Relaxed point defects in Bi2SO6 (C2/c)

Each is one defect in a periodic cell, named by the atoms that it adds and removes. Nearby atoms may have rearranged, and its site needn't be the most stable one. Unless it was free, the lattice is the bulk crystal's, which may come from another functional.

One interstitial Fe atom (Bi20FeO60S10, charge -1, atomic moments summing to 2.9 μB), loosely relaxed in r2SCAN:
91
Lattice="-7.113 6.3447 -0.0124 -4.7533 -6.3447 -7.8554 -2.3596 -8.4596 7.843" pbc="T T T"
O -4.924 -5.265 -7.025
O -8.545 -2.006 -6.922
O -6.486 -3.644 -6.21
S -5.288 -4.431 -5.861
O -11.336 -1.571 -5.613
O -9.194 -4.017 -4.933
O -9.295 -0.033 -4.938
Bi -8.275 -6.29 -4.679
O -5.626 -5.317 -4.73
Bi -8.098 -2.096 -4.622
Bi -10.874 -4.091 -3.361
O -6.659 -7.185 -3.344
Bi -3.849 -6.384 -3.272
Bi -3.76 -2.088 -3.182
O -6.252 -3.175 -3.101
O -9.912 -6.4 -3.022
O -9.703 -2.163 -2.984
O -2.873 -4.355 -2.882
O -5.728 0.87 -2.867
O -7.561 -9.195 -2.373
O -5.171 -8.602 -2.279
O -7.8 -4.784 -2.263
O -7.698 3.52 -2.276
S -6.575 -8.122 -2.217
O -7.54 -0.622 -2.187
S -6.514 -12.462 -1.996
S -6.557 -4.056 -1.961
O -12.509 -7.037 -1.78
S -6.31 0.08 -1.783
O -5.413 -4.949 -1.697
O -5.277 -0.895 -1.393
O -10.278 -8.555 -1.053
O -10.435 -4.217 -1.112
O -6.817 -7.413 -0.96
O -10.32 -0.127 -1
O -3.133 -2.224 -0.88
O -6.7 -11.596 -0.817
Bi -9.39 -6.282 -0.768
Bi -9.286 -10.56 -0.673
O -6.768 -3.231 -0.749
Bi -9.208 -2.052 -0.708
O -6.641 0.988 -0.672
Bi -9.29 2.085 -0.693
Bi -2.217 0.048 -0.618
Bi -5.15 -9.918 0.17
Bi -12.064 -8.498 0.588
O -11.089 -6.494 0.637
Bi -4.896 -6.324 0.645
Bi -4.935 2.182 0.61
Bi -4.919 -2.178 0.653
O -7.514 3.176 0.723
O -7.623 -9.528 0.802
O -7.501 -5.395 0.834
O -7.372 -1.119 0.811
O -3.869 -4.225 0.906
O -3.99 0.121 0.869
O -10.833 -1.894 1.014
O -1.832 -1.437 1.608
O -8.86 0.571 1.64
O -8.943 -3.711 1.744
O -8.94 -7.845 1.849
Fe -11.43 -5.237 1.907
S -7.802 4.028 1.894
S -7.748 -8.687 2.014
S -7.751 -4.544 2.013
S -7.672 -0.232 1.961
O -6.503 -7.918 2.184
O -6.544 -3.722 2.276
O -6.494 0.601 2.257
O -6.507 -12.043 2.366
O -4.396 -6.257 2.922
O -1.036 -3.189 3.045
O -4.42 -2.028 2.978
O -7.962 -1.091 3.126
O -4.508 -10.255 3.173
O -7.926 -9.571 3.179
O -7.991 -5.403 3.194
Bi -3.339 -8.401 3.305
Bi -3.362 -4.248 3.287
Bi -10.376 -6.768 3.707
Bi -6.061 -6.308 4.585
Bi -6.128 -2.142 4.561
O -8.658 -3.193 4.677
O -8.584 1.086 4.673
O -5.034 -4.275 4.863
O -5.118 -8.481 5.015
O -3.026 -6.838 5.604
S -8.941 -4.021 5.862
O -7.707 -4.752 6.223
O -5.633 -6.364 6.894
O -9.324 -3.14 6.978

One interstitial Fe atom (Bi20FeO60S10, charge +1, atomic moments summing to 3 μB), loosely relaxed in r2SCAN:
91
Lattice="-7.113 6.3447 -0.0124 -4.7533 -6.3447 -7.8554 -2.3596 -8.4596 7.843" pbc="T T T"
O -5.117 -5.295 -7.056
O -8.598 -2.204 -6.841
O -6.623 -3.702 -6.088
S -5.44 -4.517 -5.82
O -11.279 -1.52 -5.612
O -4.237 -3.692 -5.537
O -9.129 0.033 -4.904
O -9.179 -4.162 -4.838
O -5.677 -5.431 -4.705
O -12.688 -3.221 -4.718
Bi -8.157 -6.407 -4.56
Bi -8.075 -2.2 -4.528
Bi -10.827 -4.189 -3.267
Bi -3.72 -2.069 -3.342
Bi -10.816 0.001 -3.274
O -6.329 -7.422 -3.151
O -6.229 -3.205 -3.157
O -6.27 1.073 -3.173
O -9.797 -2.203 -2.972
O -9.786 1.996 -3.008
O -9.823 -6.461 -2.935
O -7.677 -0.643 -2.279
O -7.72 3.601 -2.294
O -7.756 -9.109 -2.23
O -7.705 -4.846 -2.225
S -6.582 -8.253 -1.964
S -6.491 -4.049 -1.972
S -6.504 0.213 -1.995
O -12.523 -6.901 -1.769
O -5.361 -9.056 -1.684
O -5.308 -4.881 -1.698
O -5.297 -0.582 -1.713
O -10.409 -8.634 -0.957
O -3.242 -2.198 -0.996
O -10.273 -0.039 -1.022
O -6.954 -11.674 -0.882
O -10.263 -4.222 -0.94
O -6.838 -7.393 -0.798
O -6.72 -3.163 -0.809
O -6.796 1.068 -0.828
Bi -9.316 -10.567 -0.727
Bi -9.147 -2 -0.68
Bi -2.251 -0.016 -0.697
Bi -9.261 2.168 -0.726
Bi -9.271 -6.273 -0.643
Fe -12.675 -6.259 0.417
Bi -4.853 -10.136 0.577
Bi -4.877 -6.253 0.641
Bi -4.936 -2.136 0.635
Bi -12.081 -8.858 0.702
Bi -4.935 2.016 0.663
O -7.472 -9.591 0.754
O -7.483 -5.284 0.759
O -7.382 -1.06 0.802
O -7.415 3.134 0.783
O -3.881 -4.151 0.908
O -10.913 -6.194 0.975
O -10.784 -1.806 0.957
O -3.886 0.056 0.957
O -8.867 -7.86 1.66
O -8.875 -3.564 1.686
O -1.807 -1.574 1.693
O -8.857 0.629 1.661
S -7.687 -8.699 1.92
S -7.711 -4.428 1.946
S -7.677 -0.189 1.968
S -7.714 3.975 1.957
O -6.462 -7.909 2.155
O -6.484 -3.654 2.217
O -6.477 0.618 2.262
O -4.403 -10.411 2.904
O -4.433 -6.203 2.924
O -4.456 -2.032 2.967
O -7.936 -9.544 3.11
O -7.984 -5.302 3.107
O -7.953 -1.049 3.14
Bi -10.459 -6.392 3.24
Bi -3.402 -4.213 3.236
Bi -10.436 -2.103 3.279
Bi -6.117 -6.327 4.546
O -1.612 -5.23 4.644
Bi -6.115 -2.105 4.607
O -8.639 -3.15 4.689
O -5.082 -8.55 4.858
O -5.063 -4.343 4.863
O -3.024 -6.998 5.462
S -1.879 -6.134 5.757
S -8.903 -4.023 5.852
O -7.699 -4.813 6.158
O -5.636 -6.481 6.844
O -9.209 -3.162 7.022

One interstitial Fe atom (Bi20FeO60S10, charge +3, atomic moments summing to 4.8 μB), loosely relaxed in r2SCAN:
91
Lattice="-7.113 6.3447 -0.0124 -4.7533 -6.3447 -7.8554 -2.3596 -8.4596 7.843" pbc="T T T"
O -5.181 -5.27 -7.115
O -8.786 -1.982 -6.86
O -6.68 -3.659 -6.167
S -5.435 -4.408 -5.949
O -11.297 -1.425 -5.63
O -9.237 -4.155 -4.868
O -9.146 0.126 -4.89
O -5.523 -5.227 -4.739
O -12.643 -3.186 -4.705
Bi -8.124 -6.385 -4.616
Bi -8.173 -2.156 -4.604
Bi -3.766 -6.28 -3.296
Bi -10.854 -4.21 -3.304
Bi -3.751 -2.1 -3.219
O -6.181 -7.421 -3.113
O -6.174 -3.157 -3.11
O -6.174 1.094 -3.12
O -9.829 -6.427 -2.986
O -2.72 -4.25 -2.994
O -9.863 -2.199 -2.997
O -7.843 -8.974 -2.319
O -7.675 -4.838 -2.279
O -7.661 -0.594 -2.309
O -7.648 3.634 -2.192
S -6.639 -12.449 -2.029
S -6.607 -8.253 -1.985
S -6.47 -4.05 -1.97
S -6.462 0.205 -1.979
O -5.295 -4.905 -1.685
O -5.282 -0.636 -1.698
O -5.504 -9.219 -1.637
O -12.512 -6.732 -1.609
O -3.252 -2.231 -1.025
O -10.244 -0.051 -1.036
O -7.142 -11.566 -0.898
O -10.467 -8.488 -0.945
O -10.178 -4.279 -0.867
O -6.811 -7.43 -0.779
Bi -9.269 -6.411 -0.762
O -6.731 -3.208 -0.776
Bi -9.14 -1.99 -0.827
O -6.751 1.033 -0.789
Bi -9.589 -10.575 -0.727
Bi -9.268 2.159 -0.69
Bi -2.224 -0.002 -0.63
Bi -5.813 -10.413 0.447
Bi -4.795 -6.347 0.586
Bi -4.949 -2.161 0.614
O -7.859 -9.568 0.718
Bi -12.138 -8.497 0.682
Bi -5.03 2.02 0.693
O -7.158 -5.39 0.84
O -7.339 -1.088 0.812
O -7.417 3.174 0.793
O -3.885 -4.201 0.885
O -10.795 -2.186 0.886
O -10.791 -6.011 1.029
O -3.91 0.074 0.976
Fe -10.355 -4.124 1.096
O -8.584 -3.626 1.635
O -8.893 0.544 1.648
O -8.773 -7.63 1.744
O -1.822 -1.56 1.714
O -6.619 -11.942 2.048
S -7.805 -8.679 1.973
S -7.431 -4.521 1.982
S -7.671 -0.213 1.956
S -7.695 4.026 1.969
O -6.394 -8.258 2.056
O -6.515 0.666 2.243
O -6.293 -3.649 2.28
O -11.303 -4.099 2.841
O -4.417 -6.27 2.921
O -4.444 -1.97 2.943
O -8.137 -9.523 3.111
O -7.814 -5.301 3.159
Bi -3.426 -4.239 3.231
O -7.898 -1.057 3.154
Bi -10.446 -6.384 3.324
Bi -3.355 -8.36 3.401
Bi -6.11 -2.076 4.513
Bi -6.123 -6.344 4.613
O -1.661 -5.249 4.66
O -8.596 -3.133 4.713
O -5.105 -4.347 4.815
O -5.023 -8.591 4.88
O -2.988 -7.038 5.57
S -8.818 -3.994 5.894
O -7.606 -4.809 6.148
O -5.659 -6.513 6.872
O -9.054 -3.132 7.077
